Relaxed surfaces of PrNi2P2 (I4/mmm)

Miller indices refer to the conventional cell with roughly a = 4.0 Å, c = 9.6 Å. A slab's termination, or an adsorbate's site, needn't be the most stable one. Unless it was free, the lattice is the bulk crystal's, which may come from another functional.

A (103) slab (6 Ni, 6 P and 3 Pr atoms), relaxed in RPBE:
15
Lattice="4.0032 0 0 -2.0016 7.7238 0 0 0 21.8546" pbc="T T F"
Ni 2.003 1.375 8.066
P 0.002 6.821 8.172
P 0.002 2.274 8.329
Pr 2.002 4.601 8.418
Ni 2.004 7.704 8.835
Ni -0.001 6.106 10.383
P 0.001 3.831 10.73
Pr 2.002 1.499 10.927
P 2.001 6.891 11.125
Ni 2.002 4.616 11.472
Ni -0.002 3.018 13.019
Pr -0.001 6.122 13.437
P -0.002 0.725 13.525
P 2 3.901 13.683
Ni 2 1.623 13.789

A (103) slab with N added as an adsorbate (1 N, 12 Ni, 12 P and 6 Pr atoms), relaxed in RPBE with the first 16 atoms held:
31
Lattice="2.0016 7.7238 0 -8.0064 0 0 0 0 21.8546" pbc="T T F"
Ni -6.003 1.375 6.816
Ni -2 1.375 6.816
P -4.001 6.821 6.922
P 0.002 6.821 6.922
P -4.001 2.274 7.079
P 0.002 2.274 7.079
Pr -6.004 4.601 7.168
Pr -2.001 4.601 7.168
Ni -6.003 7.704 7.585
Ni -1.999 7.704 7.585
Ni -4.004 6.106 9.133
Ni -0.001 6.106 9.133
P -4.003 3.831 9.48
P 0.001 3.831 9.48
Pr -6.005 1.499 9.677
Pr -2.002 1.499 9.677
P -6.005 6.888 9.837
P -2.003 6.902 9.885
Ni -6.004 4.636 10.273
Ni -1.999 4.607 10.264
Ni -0.004 3.138 11.703
Ni -4.01 3.152 11.698
P -4.017 0.913 12.258
Pr -3.939 6.256 12.338
Pr -0.067 6.253 12.346
P 0.005 0.858 12.366
P -2.004 3.921 12.466
P -6.011 4.048 12.493
Ni -2.002 1.743 12.579
Ni -6.013 1.79 12.565
N -2.006 5.234 13.435

A (103) slab with N added as an adsorbate (1 N, 12 Ni, 12 P and 6 Pr atoms), relaxed in RPBE with the first 16 atoms held:
31
Lattice="2.0016 7.7238 0 -8.0064 0 0 0 0 21.8546" pbc="T T F"
Ni -6.003 1.375 6.816
Ni -2 1.375 6.816
P -4.001 6.821 6.922
P 0.002 6.821 6.922
P -4.001 2.274 7.079
P 0.002 2.274 7.079
Pr -6.004 4.601 7.168
Pr -2.001 4.601 7.168
Ni -6.003 7.704 7.585
Ni -1.999 7.704 7.585
Ni -4.004 6.106 9.133
Ni -0.001 6.106 9.133
P -4.003 3.831 9.48
P 0.001 3.831 9.48
Pr -6.005 1.499 9.677
Pr -2.002 1.499 9.677
P -6.004 6.889 9.803
P -2.003 6.88 9.925
Ni -5.988 4.635 10.276
Ni -2.012 4.603 10.261
Ni -4.007 3.154 11.675
Ni -0.026 3.147 11.861
P -4.01 0.791 12.059
Pr -4.091 6.221 12.338
Pr 0.07 6.235 12.328
Ni -5.99 1.723 12.443
P -0.025 0.942 12.536
Ni -2.049 1.767 12.474
P -6.013 3.939 12.48
P -2.02 4.02 12.515
N -6.016 7.279 13.4

A (103) slab with O added as an adsorbate (12 Ni, 1 O, 12 P and 6 Pr atoms), relaxed in RPBE with the first 16 atoms held:
31
Lattice="2.0016 7.7238 0 -8.0064 0 0 0 0 21.8546" pbc="T T F"
Ni -6.003 1.375 6.816
Ni -2 1.375 6.816
P -4.001 6.821 6.922
P 0.002 6.821 6.922
P -4.001 2.274 7.079
P 0.002 2.274 7.079
Pr -6.004 4.601 7.168
Pr -2.001 4.601 7.168
Ni -6.003 7.704 7.585
Ni -1.999 7.704 7.585
Ni -4.004 6.106 9.133
Ni -0.001 6.106 9.133
P -4.003 3.831 9.48
P 0.001 3.831 9.48
Pr -6.005 1.499 9.677
Pr -2.002 1.499 9.677
P -6.006 6.893 9.848
P -2.002 6.884 9.914
Ni -6.003 4.646 10.254
Ni -2 4.597 10.295
Ni -3.993 3.093 11.726
Ni -0.018 3.074 11.735
P -4.014 0.829 12.23
P 0.002 0.756 12.31
Pr -3.96 6.195 12.276
Pr -0.044 6.182 12.277
P -2.002 3.834 12.439
Ni -6.016 1.709 12.53
P -6.011 3.983 12.47
Ni -2.001 1.653 12.589
O -2.007 5.111 13.465
